Relaxed structures: Pm-3m CsPbF3(100) on Fd-3m Si(111)

5 cells of CsPbF3(100) on 9 of Si(111), with [011] along [1-21]; the film is strained by +1.8% and −2.0% in the plane and +0.3% along its normal. The learned potential PET-MAD placed the film on the substrate, for up to three pairs of terminations. DFT then relaxed up to 6 Å on each side of the interface, with the rest of the substrate held and the rest of the film rigid, and the same atoms of each slab alone.

The interface (20 Cs, 60 F, 9 H, 20 Pb and 144 Si atoms), relaxed in r2SCAN+rVV10:
253
Lattice="0 6.6516 0 -17.2813 -3.3258 0 0 0 57.6" pbc="T T F"
H -17.27 -3.32 6.804
H -15.35 0.006 6.804
H -11.509 0.006 6.804
H -7.669 0.006 6.804
H -3.829 0.006 6.804
H -13.43 3.332 6.804
H -9.589 3.332 6.804
H -5.749 3.332 6.804
H -1.909 3.332 6.804
Si -17.273 -3.322 8.298
Si -15.352 0.004 8.298
Si -11.512 0.004 8.298
Si -7.672 0.004 8.298
Si -3.832 0.004 8.298
Si -13.432 3.33 8.298
Si -9.592 3.33 8.298
Si -5.752 3.33 8.298
Si -1.911 3.33 8.298
Si -15.354 -2.215 9.054
Si -11.513 -2.215 9.054
Si -17.274 1.111 9.054
Si -13.433 1.111 9.054
Si -9.593 1.111 9.054
Si -5.753 1.111 9.054
Si -1.912 1.111 9.054
Si -7.673 4.437 9.054
Si -3.833 4.437 9.054
Si -15.352 -2.214 11.403
Si -11.512 -2.214 11.403
Si -17.272 1.112 11.403
Si -13.432 1.112 11.403
Si -9.591 1.112 11.403
Si -5.751 1.112 11.403
Si -1.911 1.112 11.403
Si -7.671 4.438 11.403
Si -3.831 4.438 11.403
Si -17.272 -1.106 12.182
Si -13.431 -1.106 12.182
Si -9.591 -1.106 12.182
Si -5.751 -1.106 12.182
Si -15.352 2.22 12.182
Si -11.511 2.22 12.182
Si -7.671 2.22 12.182
Si -3.831 2.22 12.182
Si -1.911 5.546 12.182
Si -13.441 -1.109 14.529
Si -9.601 -1.109 14.529
Si -5.76 -1.109 14.529
Si -15.361 2.217 14.529
Si -11.521 2.217 14.529
Si -7.681 2.217 14.529
Si -3.84 2.217 14.529
Si 0 2.217 14.529
Si -1.92 5.543 14.529
Si -15.361 0 15.313
Si -11.521 0 15.313
Si -7.681 0 15.313
Si -3.84 0 15.313
Si 0 0 15.313
Si -13.441 3.326 15.313
Si -9.601 3.326 15.313
Si -5.76 3.326 15.313
Si -1.92 3.326 15.313
Si -15.361 0 17.665
Si -11.521 0 17.665
Si -7.681 0 17.665
Si -3.84 0 17.665
Si 0 0 17.665
Si -13.441 3.326 17.665
Si -9.601 3.326 17.665
Si -5.76 3.326 17.665
Si -1.92 3.326 17.665
Si -15.361 -2.217 18.449
Si -11.521 -2.217 18.449
Si -13.441 1.109 18.449
Si -9.601 1.109 18.449
Si -5.76 1.109 18.449
Si -1.92 1.109 18.449
Si -7.681 4.434 18.449
Si -3.84 4.434 18.449
Si 0 4.434 18.449
Si -15.361 -2.217 20.8
Si -11.521 -2.217 20.8
Si -13.441 1.109 20.8
Si -9.601 1.109 20.8
Si -5.76 1.109 20.8
Si -1.92 1.109 20.8
Si -7.681 4.434 20.8
Si -3.84 4.434 20.8
Si 0 4.434 20.8
Si -13.441 -1.109 21.584
Si -9.601 -1.109 21.584
Si -5.76 -1.109 21.584
Si -15.361 2.217 21.584
Si -11.521 2.217 21.584
Si -7.681 2.217 21.584
Si -3.84 2.217 21.584
Si 0 2.217 21.584
Si -1.92 5.543 21.584
Si -13.441 -1.109 23.936
Si -9.601 -1.109 23.936
Si -5.76 -1.109 23.936
Si -15.361 2.217 23.936
Si -11.521 2.217 23.936
Si -7.681 2.217 23.936
Si -3.84 2.217 23.936
Si 0 2.217 23.936
Si -1.92 5.543 23.936
Si -15.361 0 24.72
Si -11.521 0 24.72
Si -7.681 0 24.72
Si -3.84 0 24.72
Si 0 0 24.72
Si -13.441 3.326 24.72
Si -9.601 3.326 24.72
Si -5.76 3.326 24.72
Si -1.92 3.326 24.72
Si -17.278 -3.324 27.08
Si -15.361 0.005 27.093
Si -11.529 0.001 27.08
Si -7.694 -0.016 27.066
Si -3.832 -0.016 27.066
Si -13.446 3.33 27.093
Si -9.602 3.322 27.077
Si -5.763 3.327 27.064
Si -1.924 3.322 27.077
Si -5.763 1.098 27.797
Si -15.363 -2.213 27.887
Si -11.519 -2.213 27.859
Si -13.444 1.112 27.886
Si -9.604 1.103 27.866
Si -1.922 1.103 27.866
Si -7.68 4.422 27.863
Si -3.846 4.422 27.864
Si -0.008 4.44 27.858
Si -5.765 1.021 30.133
Si -11.509 -2.142 30.216
Si -9.609 1.062 30.233
Si -1.919 1.063 30.234
Si -7.687 4.483 30.217
Si -3.841 4.483 30.218
Si -0.02 4.511 30.215
Si -15.321 -2.227 30.272
Si -13.489 1.097 30.271
Si -7.655 2.216 30.844
Si -3.876 2.215 30.845
Si -11.529 2.265 30.889
Si 0 2.267 30.89
Si -13.428 -1.108 31.089
Si -9.59 -1.121 31.137
Si -15.382 2.218 31.089
Si -5.765 5.513 31.109
Si -1.939 5.532 31.138
F -7.569 2.154 32.518
F -3.963 2.151 32.519
F -11.451 2.348 32.561
F -0.08 2.354 32.562
Pb -5.77 0.139 33.698
Pb -9.372 4.144 33.668
Pb -2.167 4.144 33.669
Pb -12.904 0.22 33.941
Pb -15.921 3.545 33.943
F -7.573 -1.195 34.37
F -3.966 5.458 34.368
F -11.062 -1.238 34.498
F -0.481 5.413 34.504
F -14.319 -1.303 34.778
F -14.507 2.024 34.782
F -16.459 -2.767 36.215
F -5.767 0.258 36.239
F -12.366 0.554 36.216
F -9.207 3.72 36.213
F -2.341 3.723 36.213
Cs -9.23 0.383 36.437
Cs -2.316 0.382 36.438
Cs -5.769 3.78 36.381
Cs -16.254 0.343 36.472
Cs -12.569 3.669 36.47
Pb -16.141 -2.94 38.63
F -14.412 -1.277 38.63
F -10.956 -1.277 38.63
F -7.5 -1.277 38.63
Pb -12.684 0.386 38.63
Pb -5.772 0.386 38.63
F -14.412 2.049 38.63
F -10.956 2.049 38.63
F -7.5 2.049 38.63
F -4.044 2.049 38.63
F -0.588 2.049 38.63
Pb -9.228 3.712 38.63
Pb -2.316 3.712 38.63
F -4.044 5.374 38.63
F -0.588 5.374 38.63
F -16.141 -2.94 41.038
Cs -16.141 0.386 41.038
F -12.684 0.386 41.038
Cs -9.228 0.386 41.038
F -5.772 0.386 41.038
Cs -2.316 0.386 41.038
Cs -12.684 3.712 41.038
F -9.228 3.712 41.038
Cs -5.772 3.711 41.038
F -2.316 3.712 41.038
Pb -16.141 -2.94 43.447
F -14.412 -1.277 43.447
F -10.956 -1.277 43.447
F -7.5 -1.277 43.447
Pb -12.684 0.386 43.447
Pb -5.772 0.386 43.447
F -14.412 2.049 43.447
F -10.956 2.049 43.447
F -7.5 2.049 43.447
F -4.044 2.049 43.447
F -0.588 2.049 43.447
Pb -9.228 3.712 43.447
Pb -2.316 3.712 43.447
F -4.044 5.374 43.447
F -0.588 5.374 43.447
F -16.141 -2.94 45.855
Cs -16.141 0.386 45.855
F -12.684 0.386 45.855
Cs -9.228 0.386 45.855
F -5.772 0.386 45.855
Cs -2.316 0.386 45.855
Cs -12.684 3.712 45.855
F -9.228 3.712 45.855
Cs -5.772 3.711 45.855
F -2.316 3.712 45.855
Pb -16.129 -2.941 48.401
Pb -12.673 0.385 48.401
Pb -5.761 0.385 48.401
Pb -9.217 3.711 48.401
Pb -2.304 3.711 48.401
F -14.396 -1.275 48.529
F -10.944 -1.289 48.535
F -7.483 -1.275 48.529
F -14.4 2.037 48.535
F -7.487 2.037 48.535
F -0.575 2.037 48.535
F -10.939 2.051 48.529
F -4.027 2.051 48.529
F -4.031 5.363 48.535
F -0.571 5.377 48.529
Cs -16.114 0.38 50.549
Cs -9.201 0.38 50.549
Cs -2.289 0.38 50.549
Cs -12.657 3.706 50.549
Cs -5.745 3.706 50.549
F -16.155 -2.927 50.695
F -12.699 0.399 50.695
F -5.787 0.398 50.695
F -9.243 3.724 50.695
F -2.33 3.724 50.695

The strained slab of Pm-3m CsPbF3(100) alone (20 Cs, 60 F and 20 Pb atoms), relaxed in r2SCAN+rVV10:
100
Lattice="0 6.6516 0 -17.2813 -3.3258 0 0 0 30.24" pbc="T T F"
Pb -16.144 -2.947 6.738
Pb -12.689 0.38 6.737
Pb -5.777 0.383 6.736
Pb -9.232 3.707 6.738
Pb -2.318 3.708 6.737
F -14.404 -1.277 7.146
F -10.956 -1.285 7.144
F -7.494 -1.276 7.149
F -14.412 2.038 7.142
F -10.95 2.048 7.145
F -7.496 2.041 7.147
F -0.583 2.038 7.144
F -4.041 2.052 7.143
F -4.043 5.368 7.142
F -0.582 5.375 7.15
F -16.136 -2.939 8.945
F -12.68 0.386 8.945
F -5.764 0.382 8.943
F -9.226 3.709 8.945
F -2.316 3.706 8.943
Cs -16.139 0.376 9.08
Cs -9.226 0.38 9.082
Cs -2.317 0.385 9.08
Cs -12.682 3.701 9.081
Cs -5.766 3.71 9.081
Pb -16.144 -2.95 11.439
F -14.416 -1.287 11.439
F -10.96 -1.287 11.439
F -7.503 -1.287 11.439
Pb -12.688 0.376 11.439
Pb -5.775 0.376 11.439
F -14.416 2.039 11.439
F -10.96 2.039 11.439
F -7.503 2.039 11.439
F -4.047 2.039 11.439
F -0.591 2.039 11.439
Pb -9.232 3.702 11.439
Pb -2.319 3.702 11.439
F -4.047 5.365 11.439
F -0.591 5.365 11.439
F -16.144 -2.95 13.847
Cs -16.144 0.376 13.847
F -12.688 0.376 13.847
Cs -9.232 0.376 13.847
F -5.775 0.376 13.847
Cs -2.319 0.376 13.847
Cs -12.688 3.702 13.847
F -9.232 3.702 13.847
Cs -5.775 3.702 13.847
F -2.319 3.702 13.847
Pb -16.144 -2.95 16.256
F -14.416 -1.287 16.256
F -10.96 -1.287 16.256
F -7.503 -1.287 16.256
Pb -12.688 0.376 16.256
Pb -5.775 0.376 16.256
F -14.416 2.039 16.256
F -10.96 2.039 16.256
F -7.503 2.039 16.256
F -4.047 2.039 16.256
F -0.591 2.039 16.256
Pb -9.232 3.702 16.256
Pb -2.319 3.702 16.256
F -4.047 5.365 16.256
F -0.591 5.365 16.256
F -16.144 -2.95 18.665
Cs -16.144 0.376 18.665
F -12.688 0.376 18.665
Cs -9.232 0.376 18.665
F -5.775 0.376 18.665
Cs -2.319 0.376 18.665
Cs -12.688 3.702 18.665
F -9.232 3.702 18.665
Cs -5.775 3.702 18.665
F -2.319 3.702 18.665
Pb -16.133 -2.951 21.21
Pb -12.677 0.375 21.21
Pb -5.764 0.375 21.21
Pb -9.22 3.701 21.21
Pb -2.308 3.701 21.21
F -14.399 -1.284 21.338
F -10.947 -1.298 21.344
F -7.487 -1.284 21.338
F -14.403 2.028 21.344
F -10.943 2.042 21.338
F -7.491 2.028 21.344
F -4.03 2.042 21.338
F -0.578 2.028 21.344
F -4.034 5.353 21.344
F -0.574 5.367 21.338
Cs -16.117 0.37 23.359
Cs -9.205 0.37 23.359
Cs -2.292 0.37 23.359
Cs -12.661 3.696 23.359
Cs -5.748 3.696 23.359
F -16.159 -2.937 23.504
F -12.703 0.389 23.504
F -5.79 0.389 23.504
F -9.246 3.715 23.504
F -2.334 3.715 23.504

The interface (20 Cs, 60 F, 9 H, 20 Pb and 144 Si atoms), relaxed in r2SCAN+rVV10:
253
Lattice="0 6.6516 0 -17.2813 -3.3258 0 0 0 57.6" pbc="T T F"
H -17.27 -3.32 6.764
H -15.35 0.006 6.764
H -11.509 0.006 6.764
H -7.669 0.006 6.764
H -3.829 0.006 6.764
H -13.43 3.332 6.764
H -9.589 3.332 6.764
H -5.749 3.332 6.764
H -1.909 3.332 6.764
Si -17.273 -3.322 8.258
Si -15.352 0.004 8.258
Si -11.512 0.004 8.258
Si -7.672 0.004 8.258
Si -3.832 0.004 8.258
Si -13.432 3.33 8.258
Si -9.592 3.33 8.258
Si -5.752 3.33 8.258
Si -1.911 3.33 8.258
Si -15.354 -2.215 9.014
Si -11.513 -2.215 9.014
Si -17.274 1.111 9.014
Si -13.433 1.111 9.014
Si -9.593 1.111 9.014
Si -5.753 1.111 9.014
Si -1.912 1.111 9.014
Si -7.673 4.437 9.014
Si -3.833 4.437 9.014
Si -15.352 -2.214 11.363
Si -11.512 -2.214 11.363
Si -17.272 1.112 11.363
Si -13.432 1.112 11.363
Si -9.591 1.112 11.363
Si -5.751 1.112 11.363
Si -1.911 1.112 11.363
Si -7.671 4.438 11.363
Si -3.831 4.438 11.363
Si -17.272 -1.106 12.142
Si -13.431 -1.106 12.142
Si -9.591 -1.106 12.142
Si -5.751 -1.106 12.142
Si -15.352 2.22 12.142
Si -11.511 2.22 12.142
Si -7.671 2.22 12.142
Si -3.831 2.22 12.142
Si -1.911 5.546 12.142
Si -13.441 -1.109 14.489
Si -9.601 -1.109 14.489
Si -5.76 -1.109 14.489
Si -15.361 2.217 14.489
Si -11.521 2.217 14.489
Si -7.681 2.217 14.489
Si -3.84 2.217 14.489
Si 0 2.217 14.489
Si -1.92 5.543 14.489
Si -15.361 0 15.273
Si -11.521 0 15.273
Si -7.681 0 15.273
Si -3.84 0 15.273
Si 0 0 15.273
Si -13.441 3.326 15.273
Si -9.601 3.326 15.273
Si -5.76 3.326 15.273
Si -1.92 3.326 15.273
Si -15.361 0 17.625
Si -11.521 0 17.625
Si -7.681 0 17.625
Si -3.84 0 17.625
Si 0 0 17.625
Si -13.441 3.326 17.625
Si -9.601 3.326 17.625
Si -5.76 3.326 17.625
Si -1.92 3.326 17.625
Si -15.361 -2.217 18.409
Si -11.521 -2.217 18.409
Si -13.441 1.109 18.409
Si -9.601 1.109 18.409
Si -5.76 1.109 18.409
Si -1.92 1.109 18.409
Si -7.681 4.434 18.409
Si -3.84 4.434 18.409
Si 0 4.434 18.409
Si -15.361 -2.217 20.76
Si -11.521 -2.217 20.76
Si -13.441 1.109 20.76
Si -9.601 1.109 20.76
Si -5.76 1.109 20.76
Si -1.92 1.109 20.76
Si -7.681 4.434 20.76
Si -3.84 4.434 20.76
Si 0 4.434 20.76
Si -13.441 -1.109 21.544
Si -9.601 -1.109 21.544
Si -5.76 -1.109 21.544
Si -15.361 2.217 21.544
Si -11.521 2.217 21.544
Si -7.681 2.217 21.544
Si -3.84 2.217 21.544
Si 0 2.217 21.544
Si -1.92 5.543 21.544
Si -13.441 -1.109 23.896
Si -9.601 -1.109 23.896
Si -5.76 -1.109 23.896
Si -15.361 2.217 23.896
Si -11.521 2.217 23.896
Si -7.681 2.217 23.896
Si -3.84 2.217 23.896
Si 0 2.217 23.896
Si -1.92 5.543 23.896
Si -15.361 0 24.68
Si -11.521 0 24.68
Si -7.681 0 24.68
Si -3.84 0 24.68
Si 0 0 24.68
Si -13.441 3.326 24.68
Si -9.601 3.326 24.68
Si -5.76 3.326 24.68
Si -1.92 3.326 24.68
Si -15.367 0.003 27.042
Si -11.511 -0.001 27.039
Si -7.69 -0.002 27.04
Si -3.844 0.005 27.043
Si -0.004 -0.001 27.043
Si -13.441 3.327 27.044
Si -9.602 3.317 27.039
Si -5.771 3.321 27.047
Si -1.917 3.321 27.042
Si -15.362 -2.217 27.823
Si -11.516 -2.214 27.829
Si -13.441 1.102 27.814
Si -9.598 1.099 27.844
Si -5.768 1.096 27.833
Si -1.924 1.1 27.832
Si -7.691 4.44 27.842
Si -3.842 4.436 27.808
Si -0.006 4.441 27.847
Si -15.502 -2.155 30.216
Si -13.319 1.164 30.203
Si -9.589 1.225 30.21
Si -5.855 1.21 30.208
Si -1.859 1.211 30.205
Si -11.524 4.296 30.23
Si -3.852 4.376 30.208
Si -7.714 4.272 30.253
Si -0.006 4.292 30.255
Si -5.814 -1.087 30.438
Si -13.458 -1.124 30.544
Si -9.613 -1.066 30.509
Si -15.357 2.203 30.537
Si -1.908 5.586 30.559
Si -3.857 2.171 30.935
Si -11.478 2.18 31.259
Si -7.707 2.156 31.312
Si -0.033 2.195 31.336
F -9.696 -0.166 34.03
F -2.298 -0.106 33.957
F -15.636 0.358 34.016
F -5.12 3.788 34.008
F -12.879 3.931 34.01
Cs -5.277 0.238 34.083
Cs -15.831 3.601 34.215
Cs -9.603 3.619 34.204
Cs -2.224 3.615 34.236
Cs -12.658 0.283 34.312
F -6.801 1.531 36.181
Pb -16.063 0.318 36.33
Pb -9.119 0.266 36.264
Pb -2.211 0.31 36.326
F -0.136 1.68 36.301
Pb -5.709 3.631 36.267
F -8.001 4.868 36.323
F -10.97 1.918 36.394
F -3.85 2.251 36.445
Pb -12.616 3.69 36.39
F -14.332 2.059 36.546
F -0.83 5.105 36.515
F -14.348 -1.276 36.611
F -10.892 -1.186 36.647
F -4.004 5.44 36.553
Cs -16.067 -3.033 38.746
F -16.067 0.293 38.746
Cs -12.61 0.293 38.746
F -9.154 0.293 38.746
Cs -5.698 0.293 38.746
F -2.242 0.293 38.746
F -12.61 3.619 38.746
Cs -9.154 3.619 38.746
F -5.698 3.619 38.746
Cs -2.242 3.619 38.746
F -14.338 -1.37 41.155
F -10.882 -1.37 41.155
F -7.426 -1.37 41.155
Pb -16.067 0.293 41.155
Pb -9.154 0.293 41.155
Pb -2.242 0.293 41.155
F -14.338 1.956 41.155
F -10.882 1.956 41.155
F -7.426 1.956 41.155
F -3.97 1.956 41.155
F -0.513 1.956 41.155
Pb -12.61 3.619 41.155
Pb -5.698 3.619 41.155
F -3.97 5.282 41.155
F -0.513 5.282 41.155
Cs -16.067 -3.033 43.564
F -16.067 0.293 43.564
Cs -12.61 0.293 43.564
F -9.154 0.293 43.564
Cs -5.698 0.293 43.564
F -2.242 0.293 43.564
F -12.61 3.619 43.564
Cs -9.154 3.619 43.564
F -5.698 3.619 43.564
Cs -2.242 3.619 43.564
F -14.338 -1.37 45.972
F -10.882 -1.37 45.972
F -7.426 -1.37 45.972
Pb -16.067 0.293 45.972
Pb -9.154 0.293 45.972
Pb -2.242 0.293 45.972
F -14.338 1.956 45.972
F -10.882 1.956 45.972
F -7.426 1.956 45.972
F -3.97 1.956 45.972
F -0.513 1.956 45.972
Pb -12.61 3.619 45.972
Pb -5.698 3.619 45.972
F -3.97 5.282 45.972
F -0.513 5.282 45.972
Cs -16.07 -3.031 48.321
Cs -12.614 0.295 48.321
Cs -5.701 0.295 48.321
Cs -9.158 3.62 48.321
Cs -2.245 3.62 48.321
F -16.064 0.297 48.463
F -9.152 0.297 48.463
F -2.239 0.297 48.463
F -12.608 3.623 48.463
F -5.695 3.623 48.463
F -14.337 -1.376 50.263
F -10.878 -1.357 50.26
F -7.424 -1.376 50.263
F -10.881 1.95 50.263
F -3.968 1.95 50.263
F -14.335 1.969 50.26
F -7.422 1.969 50.26
F -0.51 1.969 50.26
F -3.966 5.294 50.26
F -0.512 5.276 50.263
Pb -16.072 0.296 50.671
Pb -9.16 0.296 50.671
Pb -2.247 0.296 50.671
Pb -12.616 3.621 50.671
Pb -5.703 3.621 50.671

The strained slab of Pm-3m CsPbF3(100) alone (20 Cs, 60 F and 20 Pb atoms), relaxed in r2SCAN+rVV10:
100
Lattice="0 6.6516 0 -17.2813 -3.3258 0 0 0 30.24" pbc="T T F"
F -9.156 0.086 6.774
Cs -6.126 0.157 6.848
F -16.347 0.435 6.782
F -1.937 0.366 6.775
F -12.168 3.8 6.804
F -6.14 3.811 6.807
Cs -12.177 0.156 6.854
Cs -16.316 3.486 6.906
Cs -1.965 3.517 6.896
Cs -9.151 3.525 7.076
F -13.719 -0.975 9.016
F -4.586 5.689 9.008
Pb -16.011 0.204 9.103
Pb -2.29 0.207 9.096
F -10.883 1.818 9.11
F -7.404 1.817 9.105
F -14.887 2.251 9.106
F -3.395 2.265 9.069
Pb -12.642 3.571 9.084
Pb -5.654 3.574 9.082
Pb -9.147 0.167 9.19
F -0.419 1.613 9.153
F -0.594 4.943 9.173
F -10.801 -1.648 9.284
F -7.498 4.995 9.292
Cs -16.068 -3.054 11.558
F -16.068 0.272 11.558
Cs -12.612 0.272 11.558
F -9.156 0.272 11.558
Cs -5.699 0.272 11.558
F -2.243 0.272 11.558
F -12.612 3.597 11.558
Cs -9.156 3.597 11.558
F -5.699 3.597 11.558
Cs -2.243 3.597 11.558
F -14.34 -1.391 13.967
F -10.884 -1.391 13.967
F -7.428 -1.391 13.967
Pb -16.068 0.272 13.967
Pb -9.156 0.272 13.967
Pb -2.243 0.272 13.967
F -14.34 1.935 13.967
F -10.884 1.935 13.967
F -7.428 1.935 13.967
F -3.971 1.935 13.967
F -0.515 1.935 13.967
Pb -12.612 3.597 13.967
Pb -5.699 3.597 13.967
F -3.971 5.26 13.967
F -0.515 5.26 13.967
Cs -16.068 -3.054 16.375
F -16.068 0.272 16.375
Cs -12.612 0.272 16.375
F -9.156 0.272 16.375
Cs -5.699 0.272 16.375
F -2.243 0.272 16.375
F -12.612 3.597 16.375
Cs -9.156 3.597 16.375
F -5.699 3.597 16.375
Cs -2.243 3.597 16.375
F -14.34 -1.391 18.784
F -10.884 -1.391 18.784
F -7.428 -1.391 18.784
Pb -16.068 0.272 18.784
Pb -9.156 0.272 18.784
Pb -2.243 0.272 18.784
F -14.34 1.935 18.784
F -10.884 1.935 18.784
F -7.428 1.935 18.784
F -3.971 1.935 18.784
F -0.515 1.935 18.784
Pb -12.612 3.597 18.784
Pb -5.699 3.597 18.784
F -3.971 5.26 18.784
F -0.515 5.26 18.784
Cs -16.072 -3.053 21.133
Cs -12.615 0.273 21.133
Cs -5.703 0.273 21.133
Cs -9.159 3.599 21.133
Cs -2.247 3.599 21.133
F -16.066 0.276 21.274
F -9.153 0.276 21.274
F -2.24 0.276 21.274
F -12.609 3.602 21.274
F -5.697 3.602 21.274
F -14.338 -1.397 23.074
F -10.88 -1.378 23.072
F -7.426 -1.397 23.074
F -14.336 1.947 23.072
F -10.882 1.929 23.074
F -7.424 1.947 23.072
F -3.97 1.929 23.074
F -0.511 1.947 23.072
F -3.967 5.273 23.072
F -0.513 5.254 23.074
Pb -16.074 0.274 23.483
Pb -9.161 0.274 23.483
Pb -2.249 0.274 23.483
Pb -12.617 3.6 23.483
Pb -5.705 3.6 23.483
